Relaxed structures: P-3m1 CaMg2Sb2(0001) on P42/mnm TiO2(101)

4 cells of CaMg2Sb2(0001) on 3 of TiO2(101), with [11-20] along [010]; the film is strained by +1.6% and −1.4% in the plane and +0.1% along its normal. The learned potential PET-MAD placed the film on the substrate, for up to three pairs of terminations. DFT then relaxed up to 6 Å on each side of the interface, with the rest of the substrate held and the rest of the film rigid, and the same atoms of each slab alone.

The interface (12 Ca, 24 Mg, 96 O, 24 Sb and 48 Ti atoms), relaxed in r2SCAN+rVV10:
204
Lattice="4.5875 0 0 0 16.3744 0 0 0 56" pbc="T T F"
O 0.961 1.795 7.502
O 1.33 4.523 7.503
O 0.961 7.253 7.502
O 1.33 9.981 7.503
O 0.961 12.711 7.502
O 1.33 15.439 7.503
Ti 0.228 0.342 8.307
Ti 2.066 3.07 8.307
Ti 0.228 5.8 8.307
Ti 2.066 8.528 8.307
Ti 0.228 11.258 8.307
Ti 2.066 13.986 8.307
O 3.197 1.435 8.946
O 3.683 4.165 8.948
O 3.197 6.893 8.946
O 3.683 9.623 8.948
O 3.197 12.351 8.946
O 3.683 15.081 8.948
O 0.923 0.213 9.979
O 1.37 2.943 9.979
O 0.923 5.671 9.979
O 1.37 8.401 9.979
O 0.923 11.13 9.979
O 1.37 13.859 9.979
Ti 2.401 1.361 10.659
Ti 4.48 4.089 10.657
Ti 2.401 6.819 10.659
Ti 4.48 9.547 10.657
Ti 2.401 12.277 10.659
Ti 4.48 15.005 10.657
O 3.674 2.569 11.448
O 3.206 5.298 11.448
O 3.674 8.027 11.448
O 3.206 10.756 11.448
O 3.674 13.485 11.448
O 3.206 16.214 11.448
O 1.404 1.347 12.417
O 0.891 4.076 12.418
O 1.404 6.805 12.417
O 0.891 9.534 12.418
O 1.404 12.264 12.417
O 0.891 14.992 12.418
Ti 0 2.554 13.185
Ti 2.294 5.283 13.185
Ti 0 8.012 13.185
Ti 2.294 10.741 13.185
Ti 0 13.47 13.185
Ti 2.294 16.199 13.185
O 3.689 0.998 13.941
O 3.192 3.727 13.941
O 3.689 6.456 13.941
O 3.192 9.185 13.941
O 3.689 11.914 13.941
O 3.192 14.643 13.941
O 0.898 2.507 14.914
O 1.396 5.237 14.914
O 0.898 7.966 14.914
O 1.396 10.695 14.914
O 0.898 13.424 14.914
O 1.396 16.153 14.914
Ti 0 0.952 15.671
Ti 2.294 3.681 15.671
Ti 0 6.41 15.671
Ti 2.294 9.139 15.671
Ti 0 11.868 15.671
Ti 2.294 14.597 15.671
O 3.192 2.125 16.427
O 3.689 4.854 16.427
O 3.192 7.583 16.427
O 3.689 10.312 16.427
O 3.192 13.041 16.427
O 3.689 15.77 16.427
O 0.898 0.905 17.4
O 1.396 3.634 17.4
O 0.898 6.363 17.4
O 1.396 9.092 17.4
O 0.898 11.821 17.4
O 1.396 14.55 17.4
Ti 2.294 2.078 18.156
Ti 0 4.807 18.156
Ti 2.294 7.536 18.156
Ti 0 10.265 18.156
Ti 2.294 12.995 18.156
Ti 0 15.724 18.156
O 3.192 0.522 18.913
O 3.689 3.251 18.913
O 3.192 5.98 18.913
O 3.689 8.71 18.913
O 3.192 11.439 18.913
O 3.689 14.168 18.913
O 1.396 2.032 19.885
O 0.898 4.761 19.885
O 1.396 7.49 19.885
O 0.898 10.219 19.885
O 1.396 12.948 19.885
O 0.898 15.677 19.885
Ti 2.294 0.476 20.642
Ti 0 3.205 20.642
Ti 2.294 5.934 20.642
Ti 0 8.663 20.642
Ti 2.294 11.392 20.642
Ti 0 14.121 20.642
O 3.695 1.644 21.389
O 3.181 4.383 21.4
O 3.698 7.129 21.437
O 3.195 9.846 21.433
O 3.692 12.573 21.402
O 3.18 15.303 21.415
O 1.381 0.433 22.373
O 0.896 3.156 22.355
O 1.374 5.896 22.364
O 0.933 8.628 22.401
O 1.405 11.35 22.405
O 0.88 14.087 22.383
Ti 0.057 1.62 23.081
Ti 2.243 4.409 23.09
Ti 0.068 12.494 23.133
Ti 2.195 15.242 23.134
Ti 0.068 7.137 23.226
Ti 2.278 9.765 23.19
O 3.182 2.756 23.764
O 3.654 0.043 23.861
O 3.658 5.527 23.866
O 3.692 10.967 23.876
O 3.163 13.684 23.857
O 3.264 8.267 23.962
O 1.328 4.223 24.785
O 0.847 1.548 24.857
O 1.045 7.009 24.885
O 1.374 9.785 24.936
O 0.825 12.565 24.884
O 1.397 15.261 24.885
Ti 2.376 2.583 25.381
Ti 4.451 5.169 25.521
Ti 4.519 10.825 25.547
Ti 2.423 13.552 25.518
Ti 4.406 16.297 25.498
Ti 2.48 7.983 25.731
O 3.441 3.901 26.213
O 3.04 12.077 26.308
O 3.22 1.249 26.371
O 3.54 6.655 26.392
O 3.57 9.498 26.365
O 3.741 14.806 26.365
Mg 2.632 10.667 27.782
Mg 2.909 2.05 28.215
Mg 4.354 14.52 28.246
Mg 4.279 6.534 28.274
Sb 0.527 3.718 28.797
Sb 1.99 7.972 28.941
Sb 0.316 11.823 28.95
Sb 2.099 15.89 29.223
Ca 4.463 9.229 30.849
Ca 2.391 5.055 30.877
Ca 2.377 13.17 30.896
Ca 4.569 0.911 30.969
Sb 0.021 6.412 32.722
Sb 2.298 2.323 32.753
Sb 2.274 10.492 32.768
Sb 0.012 14.572 32.776
Mg 0.003 3.697 33.678
Mg 2.297 7.791 33.678
Mg 0.003 11.884 33.678
Mg 2.297 15.978 33.678
Mg 2.299 2.295 35.657
Mg 0.005 6.388 35.657
Mg 2.299 10.482 35.657
Mg 0.005 14.575 35.657
Sb 0.004 3.685 36.583
Sb 2.297 7.779 36.583
Sb 0.004 11.872 36.583
Sb 2.297 15.966 36.583
Ca 0.004 0.949 38.438
Ca 2.297 5.042 38.438
Ca 0.004 9.136 38.438
Ca 2.297 13.229 38.438
Sb 2.297 2.309 40.293
Sb 0.004 6.402 40.293
Sb 2.297 10.496 40.293
Sb 0.004 14.589 40.293
Mg 0.003 3.697 41.22
Mg 2.297 7.791 41.22
Mg 0.003 11.884 41.22
Mg 2.297 15.978 41.22
Mg 2.299 2.295 43.198
Mg 0.005 6.388 43.198
Mg 2.299 10.482 43.198
Mg 0.005 14.575 43.198
Sb 0.004 3.685 44.125
Sb 2.297 7.779 44.125
Sb 0.004 11.872 44.125
Sb 2.297 15.966 44.125
Ca 0.005 0.955 45.951
Ca 2.299 5.049 45.951
Ca 0.005 9.143 45.951
Ca 2.299 13.236 45.951
Sb 2.295 2.302 47.912
Sb 0.001 6.396 47.912
Sb 2.295 10.489 47.912
Sb 0.001 14.583 47.912
Mg 4.587 3.696 48.5
Mg 2.293 7.789 48.5
Mg 4.587 11.883 48.5
Mg 2.293 15.977 48.5

The strained slab of P-3m1 CaMg2Sb2(0001) alone (12 Ca, 24 Mg and 24 Sb atoms), relaxed in r2SCAN+rVV10:
60
Lattice="4.5875 0 0 0 16.3744 0 0 0 33.6" pbc="T T F"
Mg 2.292 2.261 6.741
Mg 4.585 6.355 6.741
Mg 2.292 10.45 6.741
Mg 4.585 14.543 6.741
Sb 0 3.653 7.331
Sb 2.293 7.747 7.331
Sb 0 11.841 7.331
Sb 2.292 15.934 7.331
Ca 0.002 0.893 9.289
Ca 2.296 4.986 9.289
Ca 0.002 9.081 9.288
Ca 2.295 13.174 9.289
Sb 2.294 2.26 11.117
Sb 0 6.354 11.117
Sb 2.294 10.447 11.117
Sb 0 14.541 11.117
Mg 4.587 3.652 12.038
Mg 2.293 7.745 12.038
Mg 4.587 11.839 12.038
Mg 2.293 15.932 12.038
Mg 2.295 2.249 14.016
Mg 0.001 6.342 14.016
Mg 2.295 10.436 14.016
Mg 0.001 14.53 14.016
Sb 4.587 3.639 14.943
Sb 2.293 7.733 14.943
Sb 4.587 11.826 14.943
Sb 2.293 15.92 14.943
Ca 4.587 0.903 16.798
Ca 2.293 4.997 16.798
Ca 4.587 9.09 16.798
Ca 2.293 13.184 16.798
Sb 2.293 2.263 18.652
Sb 4.587 6.356 18.652
Sb 2.293 10.45 18.652
Sb 4.587 14.544 18.652
Mg 4.587 3.652 19.58
Mg 2.293 7.745 19.58
Mg 4.587 11.839 19.58
Mg 2.293 15.932 19.58
Mg 2.295 2.249 21.558
Mg 0.001 6.342 21.558
Mg 2.295 10.436 21.558
Mg 0.001 14.53 21.558
Sb 4.587 3.639 22.485
Sb 2.293 7.733 22.485
Sb 4.587 11.826 22.485
Sb 2.293 15.92 22.485
Ca 0.001 0.91 24.311
Ca 2.295 5.003 24.311
Ca 0.001 9.097 24.311
Ca 2.295 13.19 24.311
Sb 2.291 2.256 26.272
Sb 4.585 6.35 26.272
Sb 2.291 10.443 26.272
Sb 4.585 14.537 26.272
Mg 4.583 3.65 26.859
Mg 2.289 7.744 26.859
Mg 4.583 11.837 26.859
Mg 2.289 15.931 26.859
